Relaxed point defects in K2HgSnSe4 (I-42m)

Each is one defect in a periodic cell, named by the atoms that it adds and removes. Nearby atoms may have rearranged, and its site needn't be the most stable one. Unless it was free, the lattice is the bulk crystal's, which may come from another functional.

One interstitial Sn atom (Hg6K12Se24Sn7, charge +3, atomic moments summing to 0.7 μB), relaxed in r2SCAN+rVV10:
49
Lattice="8.0074 -8.0074 0 4.0037 -4.0037 10.4911 -4.0037 -12.0111 3.497" pbc="T T T"
Hg 7.927 -8.084 0.06
Se 1.499 -6.547 1.804
Se 6.626 -9.466 1.992
Hg 2.42 -12.688 3.034
Sn 0.002 -7.885 3.348
K 4.017 -16.261 3.501
K -0.575 -11.808 3.531
K 4.043 -7.921 3.518
K 0.544 -3.904 3.468
Sn 0.063 -16.001 3.596
Sn 5.141 -12.721 3.861
Se 1.342 -9.366 4.952
Se 1.48 -17.422 5.138
Se 6.655 -14.484 5.075
Se -1.192 -14.53 5.201
Se 5.54 -10.571 5.357
Se 2.686 -5.38 5.408
Se 5.338 -18.551 5.453
Se 2.68 -13.472 5.573
Hg 7.723 -8.377 6.915
Sn 4.004 -19.986 7.046
K 0.027 -11.999 7.028
K 8.133 -12.017 7.013
K 4.057 -7.904 7.013
Hg 0.245 -16.067 7.091
K 4.077 -16.043 7.112
Sn 4.065 -11.854 7.076
Hg 0.453 -8.408 7.168
Se 5.49 -13.356 8.522
Se 5.466 -21.345 8.64
Se 2.666 -10.477 8.635
Se 2.625 -18.631 8.714
Se 9.46 -14.548 8.839
Se 6.672 -17.358 8.93
Se 1.469 -14.544 8.942
Se 6.632 -9.411 9.006
Hg 4.21 -12.051 10.442
K 7.973 -20.02 10.477
K 4.021 -16.006 10.524
Sn 0.028 -15.949 10.527
Sn 8.072 -15.895 10.474
K 8.131 -11.984 10.51
K 4.155 -7.797 10.497
Se 9.67 -17.439 11.813
Se 1.4 -17.373 12.117
Se 6.643 -14.54 12.127
Se 6.621 -22.618 12.177
Se 2.593 -13.262 12.244
Se 5.401 -18.713 12.308

One interstitial Sn atom (Hg6K12Se24Sn7, charge +1, atomic moments summing to 0.7 μB), relaxed in r2SCAN+rVV10:
49
Lattice="8.0074 -8.0074 0 4.0037 -4.0037 10.4911 -4.0037 -12.0111 3.497" pbc="T T T"
Se 2.308 -2.562 1.497
Se 1.436 -6.727 1.995
Se 6.451 -9.517 2.249
Hg -3.234 -10.856 3.303
K 0.061 -12.014 3.516
K 3.894 -15.672 3.567
K 7.997 -12.052 3.568
Hg 4.001 -11.954 3.58
Sn -0.054 -8.041 3.613
K 3.974 -8.035 3.633
Hg 4.289 -4.369 3.65
Se 1.32 -17.304 4.984
Se 9.404 -9.414 5.102
Se 6.631 -14.629 5.244
Se 1.381 -9.461 5.151
Se 6.59 -6.599 5.187
Se 2.533 -13.392 5.413
Se 2.536 -5.406 5.373
Se 5.389 -10.623 5.455
Se 5.529 -18.375 5.804
Sn 3.961 -19.972 7.05
K -0.016 -12.076 7.048
Sn 3.993 -12.059 7.024
K 8.038 -11.983 7.012
K 3.932 -8.1 7.045
Hg 8.071 -8.085 6.973
Sn 3.97 -3.987 6.966
K 3.897 -15.964 7.069
Hg 0.073 -8.083 7.087
Se 5.5 -13.489 8.54
Se 2.587 -10.827 8.738
Se 1.336 -14.579 8.837
Se 6.583 -9.477 8.837
Se 6.641 -17.374 8.947
Se 9.542 -14.654 8.989
Sn 7.814 -7.919 10.421
K 7.944 -20.006 10.515
K 4.078 -15.906 10.46
Hg 4.389 -12.076 10.472
K 8.16 -12.028 10.543
Sn 4.123 -5.463 10.501
Sn 8.03 -16.006 10.586
K 3.94 -8.674 10.564
Se 1.603 -17.548 11.6
Se 6.592 -22.565 12.053
Se 9.352 -17.442 12.211
Se 6.638 -14.57 12.174
Se 5.294 -18.565 12.36
Se 2.564 -13.356 12.391

Se in place of one K atom (Hg6K11Se25Sn6, charge +1), relaxed in r2SCAN+rVV10:
48
Lattice="8.0074 -8.0074 0 4.0037 -4.0037 10.4911 -4.0037 -12.0111 3.497" pbc="T T T"
Sn 3.917 -4.136 0.197
Hg 0.358 -0.404 0.182
Se 5.255 -5.549 1.78
Se 1.337 -6.584 1.896
Se 6.613 -9.378 1.957
Hg 4.075 -12.184 3.508
K 0.075 -11.987 3.454
K 7.981 -11.988 3.524
Sn -0.128 -7.958 3.488
K 3.94 -8.052 3.557
Hg 3.94 -4.091 3.602
Se 6.574 -14.538 5.131
Se 1.33 -9.333 5.069
Se -1.403 -14.586 5.177
Se 5.428 -18.637 5.368
Se 2.516 -13.301 5.392
Se 5.385 -10.555 5.354
Se 2.554 -5.291 5.573
K 3.951 -15.99 6.526
K 0.004 -11.854 6.95
Hg 7.795 -8.363 6.93
Sn 4.024 -19.951 7.04
Hg 8.01 -15.925 6.981
K 7.923 -12.004 7.016
Sn 3.961 -11.919 6.966
K 3.937 -7.957 6.997
Se 5.35 -13.394 8.512
Se 5.445 -21.399 8.615
Se 2.674 -10.505 8.639
Se 2.665 -18.588 8.725
Se 6.601 -17.312 8.841
Se 1.39 -14.535 8.828
Se 9.409 -14.487 8.884
Se 10.634 -10.676 8.939
Se 6.537 -9.418 8.955
K 0.22 -11.824 10.199
K 4.04 -15.866 10.295
Sn 0.092 -15.885 10.518
Sn 8.001 -15.934 10.477
Hg 4.063 -12.059 10.484
K 3.958 -8.005 10.523
K 7.842 -12.085 10.59
Se 1.506 -17.4 12.026
Se 9.409 -17.379 12.034
Se 6.578 -14.669 12.165
Se 2.569 -13.418 12.34
Se 5.645 -19.043 12.552
Se 7.428 -20.529 13.06

Se in place of one K atom (Hg6K11Se25Sn6, charge +3), loosely relaxed in r2SCAN+rVV10:
48
Lattice="8.0074 -8.0074 0 4.0037 -4.0037 10.4911 -4.0037 -12.0111 3.497" pbc="T T T"
Se 2.683 -2.708 1.583
Se 6.459 -9.417 1.937
Se 1.221 -6.552 1.986
Hg 3.916 -12.069 3.445
Sn -0.228 -8.056 3.446
Sn 0.242 -16.008 3.476
K 0.073 -12.084 3.485
K 7.884 -11.973 3.524
K 3.907 -7.854 3.525
Sn 7.78 -7.956 3.554
Se 4.424 -17.197 3.662
Se 5.741 -15.058 4.583
Se 1.751 -17.35 5.018
Se 1.313 -9.345 4.999
Se 5.378 -18.714 5.327
Se 5.376 -10.562 5.291
Se 2.546 -13.374 5.356
Se 2.576 -5.305 5.462
Sn 3.953 -11.932 6.889
K 8.026 -11.763 7.027
K 4.086 -8.026 6.985
K 3.9 -15.942 7.083
Hg -0.167 -15.732 7.144
K 0.066 -11.992 7.056
Hg 0.388 -8.356 7.179
Se 5.398 -21.285 8.464
Se 5.431 -13.344 8.452
Se 2.63 -10.578 8.617
Se 2.542 -18.54 8.706
Se 9.373 -14.47 8.794
Se 6.592 -17.287 8.869
Se 1.419 -14.526 8.938
Se 6.743 -9.359 8.918
Hg 4.574 -11.676 10.248
K 4.015 -8.148 10.437
Hg 3.913 -4.827 10.429
Hg 4.164 -19.868 10.5
Sn 0.066 -15.956 10.536
K 4.066 -15.926 10.48
Sn 7.953 -15.81 10.484
K 8.109 -11.926 10.534
K 8.042 -19.859 10.612
Se 1.504 -17.483 12.025
Se 9.372 -17.218 12.015
Se 6.536 -14.456 12.138
Se 6.809 -22.608 12.333
Se 5.543 -18.549 12.349
Se 2.309 -13.587 12.472

Se in place of one K atom (Hg6K11Se25Sn6, charge -1), relaxed in r2SCAN+rVV10:
48
Lattice="8.0074 -8.0074 0 4.0037 -4.0037 10.4911 -4.0037 -12.0111 3.497" pbc="T T T"
Sn 3.865 -4.106 0.139
Se 5.305 -5.561 1.595
Se 6.614 -9.373 1.846
Se 2.579 -2.648 1.755
Se 1.445 -6.657 1.94
Se 3.373 -15.06 2.97
K -0.015 -4.037 3.441
Hg 4.056 -19.872 3.474
Hg 4.058 -12.511 3.52
K 3.985 -8.166 3.507
Sn -0.053 -8.025 3.497
Sn 8.011 -8.01 3.469
K 0.009 -12.02 3.594
Hg 4.041 -4.214 3.556
Se 9.413 -9.472 5.048
Se 6.562 -14.626 5.095
Se 1.344 -9.397 5.132
Se 5.288 -10.784 5.227
Se 5.439 -18.621 5.4
Se 2.575 -5.464 5.433
Se 2.203 -13.291 5.794
K 3.86 -15.963 6.464
K 7.957 -12.077 6.939
Hg 7.889 -8.393 6.928
Hg 7.914 -16.009 7.012
Sn 3.871 -11.952 7.041
K 3.974 -8.022 6.962
Sn 3.986 -3.994 6.999
K -0.078 -11.773 7.231
Se 5.382 -13.443 8.492
Se 10.577 -10.632 8.62
Se 2.669 -18.666 8.67
Se 1.327 -14.628 8.819
Se 9.375 -14.53 8.79
Se 2.769 -10.487 8.809
Se 6.519 -9.452 8.898
Se 6.632 -17.392 8.982
K 4.043 -15.913 10.351
K 4.107 -7.681 10.367
Sn 8.168 -16.013 10.506
Hg 4.161 -12.135 10.52
K 7.932 -12.127 10.483
K 0.258 -12.036 10.631
Se 9.881 -17.312 11.768
Se 1.481 -17.358 12.064
Se 6.705 -14.807 12.207
Se 2.671 -13.489 12.354
Se 5.284 -18.693 12.493

Se in place of one K atom (Hg6K11Se25Sn6, charge -3), loosely relaxed in r2SCAN+rVV10:
48
Lattice="8.0074 -8.0074 0 4.0037 -4.0037 10.4911 -4.0037 -12.0111 3.497" pbc="T T T"
Se 5.369 -5.453 1.532
Se 6.577 -9.48 1.952
Se 1.092 -6.629 2.018
Sn 0.015 -15.976 3.486
Hg 3.977 -12.226 3.518
K -0.137 -12.02 3.46
Sn -0.698 -8.007 3.464
K 3.828 -8.037 3.495
Hg 4.112 -4.142 3.504
Se 4.679 -16.186 3.568
K 8.058 -11.944 3.555
Se 1.035 -9.38 4.933
Se 5.115 -18.284 5.036
Se 6.634 -6.69 5.065
Se -1.367 -14.616 5.164
Se 5.312 -10.51 5.314
Se 9.507 -9.512 5.281
Se 6.845 -14.236 5.431
Se 2.612 -5.433 5.382
Se 2.465 -13.252 5.46
K 4.017 -15.842 6.701
Sn 4.244 -20.027 6.946
Sn 3.971 -11.876 6.991
K 8.045 -11.813 7.034
K 3.994 -8.004 6.998
Hg 0.106 -7.928 6.979
K -0.066 -11.869 7.084
Se 5.485 -13.342 8.438
Se 10.609 -10.712 8.636
Se 5.389 -5.466 8.557
Se 2.632 -10.571 8.69
Se 1.395 -14.635 8.82
Se 6.699 -17.399 8.896
Se 9.489 -14.576 8.917
Se 6.594 -9.371 8.894
K 4.042 -16.189 10.3
Hg 4.073 -20.002 10.453
Sn 0.009 -16.021 10.48
Sn 8.07 -15.969 10.506
Hg 4.302 -12.181 10.497
Hg 11.908 -12.191 10.509
K 7.995 -12.041 10.499
K 4.038 -8.041 10.556
K 8.101 -20.115 10.845
Se 2.835 -13.764 11.946
Se 9.429 -17.391 12.107
Se 6.606 -14.662 12.112
Se 5.38 -18.564 12.373

Se in place of one K atom (Hg6K11Se25Sn6, charge +4, atomic moments summing to 0.6 μB), loosely relaxed in r2SCAN+rVV10:
48
Lattice="8.0074 -8.0074 0 4.0037 -4.0037 10.4911 -4.0037 -12.0111 3.497" pbc="T T T"
Se 2.709 -2.717 1.607
Se 6.452 -9.421 1.94
Se 1.177 -6.575 1.992
Sn -0.291 -8.076 3.44
Sn 0.254 -15.999 3.482
K 0.043 -12.096 3.484
Hg 3.908 -12.021 3.462
K 7.908 -11.956 3.532
Sn 7.779 -7.958 3.548
K 3.893 -7.827 3.536
Se 4.393 -17.236 3.64
Se 5.656 -15.057 4.523
Se 1.795 -17.329 5.004
Se 1.277 -9.349 4.979
Se 5.375 -18.719 5.334
Se 2.58 -13.384 5.339
Se 5.357 -10.552 5.29
Se 2.571 -5.294 5.484
Sn 3.965 -11.937 6.904
K 8.033 -11.765 7.022
K 4.106 -8.004 6.985
K 3.928 -15.948 7.093
K 0.056 -12.021 7.058
Hg -0.159 -15.729 7.178
Hg 0.424 -8.385 7.183
Se 5.39 -21.29 8.47
Se 5.456 -13.333 8.471
Se 2.616 -10.577 8.605
Se 2.55 -18.531 8.699
Se 9.394 -14.482 8.788
Se 6.609 -17.29 8.872
Se 1.441 -14.516 8.945
Se 6.767 -9.352 8.91
Hg 4.573 -11.644 10.231
K 4.037 -8.131 10.437
Hg 3.921 -4.805 10.441
Hg 4.159 -19.878 10.477
Sn 0.089 -15.96 10.54
K 4.071 -15.923 10.483
Sn 7.952 -15.79 10.46
K 8.133 -11.912 10.532
K 8.031 -19.888 10.606
Se 1.51 -17.485 12.04
Se 9.324 -17.232 12.036
Se 6.559 -14.449 12.156
Se 6.813 -22.62 12.34
Se 5.533 -18.536 12.328
Se 2.282 -13.629 12.462

Se in place of one K atom (Hg6K11Se25Sn6, charge +2, atomic moments summing to 0.6 μB), loosely relaxed in r2SCAN+rVV10:
48
Lattice="8.0074 -8.0074 0 4.0037 -4.0037 10.4911 -4.0037 -12.0111 3.497" pbc="T T T"
Hg 0.19 -0.472 0.133
Se 2.658 -2.735 1.629
Se 6.557 -9.442 1.959
Se 1.268 -6.535 1.973
Se 4.361 -16.867 3.289
Hg 3.891 -12.097 3.427
Sn -0.2 -8.041 3.419
Sn 0.209 -16.004 3.501
K 0.007 -12.063 3.511
K 3.995 -7.876 3.52
K 7.809 -12.045 3.557
Sn 7.956 -8.047 3.593
Se 5.805 -14.991 4.535
Se 1.828 -17.35 4.866
Se 1.332 -9.346 4.965
Se 9.4 -9.45 5.144
Se 2.511 -13.393 5.342
Se 5.324 -10.59 5.294
Se 5.432 -18.759 5.454
Se 2.58 -5.351 5.516
Sn 3.898 -11.954 6.892
K 3.934 -16.028 6.959
K 4.146 -8.014 7.005
K -0.002 -12.06 7.073
K 7.973 -11.824 7.064
Hg -0.239 -15.735 7.211
Hg 0.423 -8.384 7.165
Se 5.36 -13.355 8.471
Se 2.59 -10.549 8.602
Se 2.609 -18.61 8.683
Se 6.585 -17.29 8.828
Se 9.361 -14.478 8.789
Se 1.43 -14.567 8.929
Se 6.69 -9.381 8.967
Hg 4.557 -11.6 10.228
K 4.045 -15.981 10.438
Hg 4.095 -19.947 10.532
Sn 7.922 -15.81 10.463
K 3.958 -7.985 10.471
K 7.942 -19.856 10.572
Sn 0.081 -15.976 10.575
K 8.165 -11.948 10.569
Se 9.33 -17.247 11.99
Se 1.516 -17.466 12.076
Se 6.509 -14.46 12.122
Se 5.45 -18.525 12.342
Se 6.82 -22.607 12.362
Se 2.337 -13.506 12.374

Se in place of one K atom (Hg6K11Se25Sn6, charge -2, atomic moments summing to 0.7 μB), loosely relaxed in r2SCAN+rVV10:
48
Lattice="8.0074 -8.0074 0 4.0037 -4.0037 10.4911 -4.0037 -12.0111 3.497" pbc="T T T"
Sn 3.888 -4.042 0.117
Se 5.303 -5.59 1.683
Se 6.598 -9.392 1.829
Se 1.418 -6.657 1.929
Se 2.527 -2.553 1.903
Se 3.394 -15.046 3.085
K -0.03 -4.051 3.437
Hg 4.099 -12.515 3.497
Hg -3.952 -11.896 3.479
K 3.986 -8.117 3.499
Sn -0.061 -8.042 3.487
Sn 7.994 -8.016 3.453
Hg 3.997 -4.16 3.526
K 0.029 -12.078 3.607
Se 9.409 -9.494 4.992
Se 6.54 -14.651 5.081
Se 1.355 -9.412 5.111
Se 5.273 -10.793 5.193
Se 5.432 -18.62 5.385
Se 2.57 -5.472 5.451
Se 2.184 -13.304 5.857
K 3.831 -15.991 6.504
K 7.942 -12.036 6.94
Hg 7.935 -16.018 6.993
Sn 3.868 -11.947 7.041
Hg 7.948 -8.396 6.955
K 4.039 -8.04 6.963
Sn 3.978 -4.005 7.01
K -0.108 -11.793 7.246
Se 5.382 -13.455 8.487
Se 2.654 -18.655 8.626
Se 10.572 -10.643 8.638
Se 9.384 -14.519 8.769
Se 2.756 -10.479 8.812
Se 1.32 -14.621 8.865
Se 6.487 -9.524 8.852
Se 6.632 -17.37 8.951
K 4.044 -15.948 10.359
K 4.173 -7.713 10.394
Sn 8.155 -15.981 10.481
Hg 4.153 -12.147 10.501
K 7.95 -12.078 10.476
K 0.202 -12.028 10.698
Se 9.861 -17.304 11.723
Se 1.483 -17.379 12.067
Se 6.71 -14.775 12.192
Se 5.424 -18.618 12.349
Se 2.68 -13.516 12.34

Se in place of one Hg atom (Hg5K12Se25Sn6, charge +1, atomic moments summing to 0.6 μB), relaxed in r2SCAN+rVV10:
48
Lattice="8.0074 -8.0074 0 4.0037 -4.0037 10.4911 -4.0037 -12.0111 3.497" pbc="T T T"
Se 0.012 -0.325 0.101
Se 2.603 -2.608 1.668
Se 1.382 -6.611 1.892
Se 6.504 -9.498 2.027
K 3.972 -15.955 3.437
Hg 4.088 -12.05 3.508
K 0.118 -12.009 3.489
Sn -0.026 -8.014 3.496
K 3.968 -7.942 3.517
K 0.029 -4.08 3.545
Sn 7.962 -8.09 3.579
Se 1.401 -17.412 5.034
Se 5.256 -18.85 5.121
Se 1.396 -9.413 5.091
Se 6.592 -14.684 5.168
Se 2.613 -13.391 5.372
Se 5.413 -10.573 5.375
Se 2.627 -5.396 5.391
Hg 0.077 -16.086 6.978
K 3.991 -16.007 6.953
K 0.036 -12.019 6.983
Sn 4.001 -11.979 6.988
K 7.981 -12.041 6.986
Hg 0.085 -8.048 7.021
K 3.997 -7.992 7.011
Se 5.451 -21.43 8.616
Se 2.655 -18.586 8.615
Se 5.402 -13.41 8.565
Se 2.628 -10.607 8.645
Se 1.418 -14.596 8.844
Se 6.605 -17.39 8.871
Se 9.445 -14.57 8.908
Se 6.571 -9.357 8.856
Sn -0.088 -15.866 10.45
Hg 4.091 -20.088 10.514
Sn 8.014 -15.983 10.491
K 4.049 -15.933 10.475
Hg 4.04 -12.071 10.496
K 0.047 -11.962 10.462
K 7.953 -11.983 10.466
K 4.013 -8.075 10.531
Se 6.509 -22.504 12.014
Se 9.418 -17.412 12.068
Se 1.359 -17.237 12.146
Se 6.655 -14.6 12.144
Se 5.368 -18.569 12.359
Se 2.583 -13.429 12.381
Sn 3.97 -19.976 13.981

Se in place of one Sn atom (Hg6K12Se25Sn5, charge +2), loosely relaxed in r2SCAN+rVV10:
48
Lattice="8.0074 -8.0074 0 4.0037 -4.0037 10.4911 -4.0037 -12.0111 3.497" pbc="T T T"
Se 6.535 -9.62 1.052
Se 2.636 -2.643 1.524
Se 2.635 -10.61 1.809
Se 1.411 -6.606 1.931
K 7.963 -11.868 3.404
Hg 4.017 -4.029 3.383
K 0.035 -12.092 3.462
Sn -0.005 -7.989 3.505
K 4.187 -8.012 3.513
Se 7.907 -7.951 3.481
Hg 3.718 -19.475 3.564
K 4.047 -15.851 3.565
Hg 4.129 -12.058 3.626
Se 1.48 -17.482 5.048
Se 1.342 -9.478 5.085
Se 6.66 -14.64 5.22
Se 2.517 -5.37 5.231
Se 2.636 -13.42 5.427
Se 5.327 -18.75 5.481
Se 5.434 -10.558 5.473
Sn 3.991 -4.01 6.781
Hg 7.646 -16.483 6.869
K 0.043 -12.103 6.965
K 8 -12.076 6.998
Sn 4.007 -12 7.043
K 3.701 -8.082 6.973
K 3.881 -16.118 7.103
Se 5.58 -5.622 7.989
Se 5.297 -21.219 8.389
Se 5.419 -13.427 8.612
Se 1.365 -14.562 8.745
Se 2.596 -10.659 8.698
Se 6.716 -9.43 8.793
Se 6.647 -17.376 9.037
Se 2.435 -18.393 9.313
Se 9.627 -14.402 9.41
K 4.181 -8.262 10.436
Hg 4.2 -20.038 10.498
K 4.087 -15.758 10.533
Hg 4.048 -12.068 10.548
K 0.128 -11.994 10.533
K 7.764 -11.956 10.538
Sn 8.028 -15.982 10.691
Se 6.634 -22.632 11.915
Se 9.48 -17.414 12.18
Se 5.512 -18.616 12.386
Se 2.553 -13.424 12.454
Sn 4.078 -20.055 13.93

Se in place of one Sn atom (Hg6K12Se25Sn5, charge +3, atomic moments summing to 0.6 μB), loosely relaxed in r2SCAN+rVV10:
48
Lattice="8.0074 -8.0074 0 4.0037 -4.0037 10.4911 -4.0037 -12.0111 3.497" pbc="T T T"
Se 6.566 -9.635 1.011
Se 2.642 -10.624 1.804
Se 1.412 -6.617 1.936
K 7.962 -11.879 3.422
Hg 4.019 -4.026 3.389
K 4.05 -15.832 3.546
K 0.056 -12.098 3.451
Sn -0.018 -7.998 3.502
K 4.144 -8.039 3.511
Hg 3.67 -19.45 3.559
Hg 4.15 -12.046 3.627
Se -1.362 -14.649 5.029
Se 1.496 -17.49 5.068
Se 1.327 -9.495 5.074
Se 6.65 -14.647 5.218
Se 2.505 -5.365 5.23
Se 5.364 -18.733 5.432
Se 2.643 -13.417 5.416
Se 5.439 -10.539 5.477
Se 6.359 -6.437 5.876
Sn 3.97 -3.999 6.776
Hg 7.632 -16.5 6.856
Se 3.977 -19.812 7.01
K 0.089 -12.095 6.96
K 7.986 -12.117 7.014
Sn 4.015 -11.995 7.04
K 3.613 -8.089 6.983
K 3.904 -16.079 7.079
Se 5.569 -5.622 8
Se 5.321 -21.127 8.376
Se 5.422 -13.422 8.613
Se 1.384 -14.581 8.748
Se 2.601 -10.671 8.706
Se 6.72 -9.44 8.819
Se 6.646 -17.384 9.034
Se 9.636 -14.401 9.41
K 4.186 -8.288 10.446
Hg 4.143 -20.103 10.52
K 4.098 -15.747 10.524
K 0.163 -11.988 10.529
K 7.769 -11.963 10.545
Hg 4.064 -12.072 10.553
Sn 8.031 -15.995 10.683
Se 6.619 -22.605 11.898
Se 9.492 -17.406 12.18
Se 5.497 -18.661 12.344
Se 2.543 -13.436 12.454
Sn 4.088 -20.065 13.964

Se in place of one Sn atom (Hg6K12Se25Sn5, charge +1, atomic moments summing to 0.6 μB), loosely relaxed in r2SCAN+rVV10:
48
Lattice="8.0074 -8.0074 0 4.0037 -4.0037 10.4911 -4.0037 -12.0111 3.497" pbc="T T T"
Se 6.535 -9.616 0.996
Se 2.586 -2.617 1.571
Se 2.629 -10.602 1.762
Se 1.422 -6.59 1.909
K 7.915 -11.84 3.395
Hg 3.974 -4.016 3.421
K -0.028 -12.029 3.469
Sn 0.006 -7.978 3.483
K 4.32 -8.024 3.5
Hg 3.886 -19.473 3.6
K 4.043 -15.882 3.569
Hg 4.083 -12.059 3.597
Se 8.02 -8.045 3.59
Se 1.443 -17.449 5.077
Se 1.402 -9.43 5.055
Se 9.292 -9.38 5.083
Se 6.681 -14.593 5.181
Se 5.508 -18.51 5.251
Se 2.523 -5.397 5.285
Se 2.593 -13.422 5.404
Se 5.413 -10.578 5.445
Hg 7.683 -16.436 6.838
Sn 3.995 -4.029 6.83
K -0.09 -12.088 6.971
K 7.996 -12.058 6.994
Sn 3.978 -12.012 7.011
K 3.762 -8.078 6.979
K 3.875 -16.186 7.094
Se 5.596 -5.615 8.044
Se 10.627 -10.675 8.489
Se 5.409 -13.43 8.568
Se 2.57 -10.66 8.657
Se 1.36 -14.569 8.783
Se 6.664 -9.438 8.875
Se 6.633 -17.372 8.979
Se 2.477 -18.477 9.334
Se 9.601 -14.414 9.354
K 4.133 -8.248 10.445
K 4.072 -15.779 10.515
K 0.062 -12.027 10.522
Hg 4.051 -12.05 10.512
K 7.798 -11.949 10.544
Hg 4.218 -20.095 10.575
Sn 8.015 -15.987 10.648
Se 9.44 -17.44 12.14
Se 5.478 -18.593 12.449
Se 2.585 -13.382 12.379
Sn 4.028 -20.031 13.98

K in place of one Se atom (Hg6K13Se23Sn6, charge +1), relaxed in r2SCAN+rVV10:
48
Lattice="8.0074 -8.0074 0 4.0037 -4.0037 10.4911 -4.0037 -12.0111 3.497" pbc="T T T"
Se 1.453 -6.547 1.954
Se 6.64 -9.342 2.148
K 3.93 -15.573 3.436
K 0.358 -12.1 3.44
Sn 0.041 -15.947 3.483
Hg 4.201 -11.875 3.539
Sn 0.012 -7.956 3.498
K 8.069 -11.929 3.573
K 4.085 -7.919 3.586
K -2.92 -10.839 3.968
Se 1.5 -17.345 5.067
Se -1.321 -14.547 5.148
Se 1.352 -9.455 5.075
Se 6.576 -14.709 5.188
Se 6.596 -6.606 5.243
Se 2.656 -13.326 5.413
Se 2.606 -5.376 5.392
Se 5.458 -10.528 5.462
Sn 4.306 -19.687 7.047
Hg 0.085 -16.05 7.021
K 8.042 -11.972 7.035
Sn 4.035 -11.946 7.038
Hg -0.162 -8.341 6.964
Hg 7.958 -8.14 6.966
K 4.009 -7.972 7.041
K 3.895 -15.975 7.098
K 0.053 -12.118 7.104
Se 5.432 -13.404 8.596
Se 5.429 -21.431 8.665
Se 10.631 -10.665 8.741
Se 2.627 -10.6 8.689
Se 5.338 -5.401 8.667
Se 9.297 -14.657 8.787
Se 1.418 -14.582 8.93
Se 6.563 -17.43 8.967
Se 6.617 -9.407 8.959
Hg 11.075 -13.064 10.142
K 7.969 -20.063 10.532
Sn -0.007 -15.976 10.511
K 3.949 -16.019 10.532
Sn 7.985 -15.976 10.538
Hg 4.196 -11.94 10.483
K 7.898 -11.96 10.582
K 4.082 -8.176 10.572
Se 9.441 -17.35 12.089
Se 6.646 -14.575 12.174
Se 5.389 -18.605 12.281
Se 2.657 -13.32 12.32

K in place of one Se atom (Hg6K13Se23Sn6, charge +3), relaxed in r2SCAN+rVV10:
48
Lattice="8.0074 -8.0074 0 4.0037 -4.0037 10.4911 -4.0037 -12.0111 3.497" pbc="T T T"
Se 6.485 -9.511 1.932
Se 1.399 -6.593 1.897
K 4.016 -15.631 3.438
K 0.304 -12.029 3.436
Hg 4.072 -12.033 3.412
Sn 0.087 -15.904 3.511
Sn 0.005 -7.972 3.52
K 3.896 -7.843 3.51
K 0.12 -4.12 3.514
Sn 7.271 -8.701 4.181
K 4.949 -19.002 4.453
Se 1.536 -17.318 5.089
Se 1.389 -9.445 5.09
Se 6.606 -14.675 5.209
Se -1.297 -14.509 5.163
Se 5.5 -10.534 5.219
Se 2.757 -13.232 5.416
Se 2.654 -5.316 5.415
Hg -0.182 -8.367 6.93
Hg 0.097 -16.024 7.019
K 8.093 -11.916 7.014
K 4.025 -7.92 7.018
K 3.941 -15.883 7.097
K 0.156 -12.06 7.088
Sn 4.102 -11.871 7.089
Se 5.484 -21.398 8.587
Se 5.485 -13.332 8.605
Se 2.589 -18.566 8.711
Se 9.276 -14.621 8.745
Se 2.69 -10.533 8.701
Se 6.56 -17.43 8.939
Se 1.469 -14.524 8.888
Se 6.709 -9.302 8.871
Hg 11.075 -13.022 9.877
Sn 7.989 -15.961 10.496
Sn 0.077 -15.906 10.498
K 4.012 -15.911 10.548
Hg 4.068 -12.062 10.536
K 0.079 -11.993 10.541
K 7.879 -11.889 10.53
K 4.161 -8.141 10.535
Hg 4.238 -19.977 10.575
Se 9.473 -17.353 12.01
Se 1.432 -17.354 12.144
Se 6.642 -14.558 12.127
Se 6.694 -22.596 12.224
Se 5.494 -18.508 12.357
Se 2.575 -13.402 12.469

K in place of one Se atom (Hg6K13Se23Sn6, charge -1), relaxed in r2SCAN+rVV10:
48
Lattice="8.0074 -8.0074 0 4.0037 -4.0037 10.4911 -4.0037 -12.0111 3.497" pbc="T T T"
Se 1.452 -6.523 1.758
Se 6.468 -9.485 2.082
K 3.909 -15.878 3.335
K 0.092 -12.128 3.353
Hg 4.202 -11.904 3.388
Sn 0.074 -7.87 3.364
Sn 0.025 -16.014 3.503
K 8.043 -11.931 3.52
K 4.015 -7.953 3.527
Hg 4.025 -4.104 3.583
Hg -3.351 -11.87 3.792
Se 1.353 -9.409 4.995
Se 1.484 -17.387 5.107
Se 6.618 -14.614 5.071
Se 9.342 -9.431 5.087
Se -1.317 -14.624 5.182
Se 2.627 -13.384 5.298
Se 6.417 -6.66 5.289
Se 5.385 -10.595 5.373
Se 2.531 -5.406 5.405
K 6.164 -17.746 5.45
Sn 3.988 -19.806 6.899
Hg 7.892 -8.142 6.914
Hg 0.34 -7.76 6.938
Sn 3.983 -12.015 6.957
K 8.019 -11.872 7.021
K 3.988 -8.065 7.019
K 0.054 -12.284 7.092
Sn 3.937 -4.051 7.143
K 3.685 -15.971 7.157
Se 5.412 -13.452 8.524
Se 5.42 -5.569 8.457
Se 2.575 -10.662 8.623
Se 10.57 -10.608 8.644
Se 6.582 -17.394 8.702
Se 9.443 -14.542 8.929
Se 1.339 -14.64 8.99
Se 6.571 -9.446 8.994
K 7.8 -20.086 10.434
Sn 7.935 -16.032 10.391
Hg 4.058 -12.097 10.431
K 3.934 -16.158 10.461
K 8.212 -12.02 10.57
K 3.996 -7.781 10.564
Se 9.36 -17.455 11.951
Se 6.56 -14.664 12.045
Se 5.356 -18.654 12.311
Se 2.606 -13.371 12.402
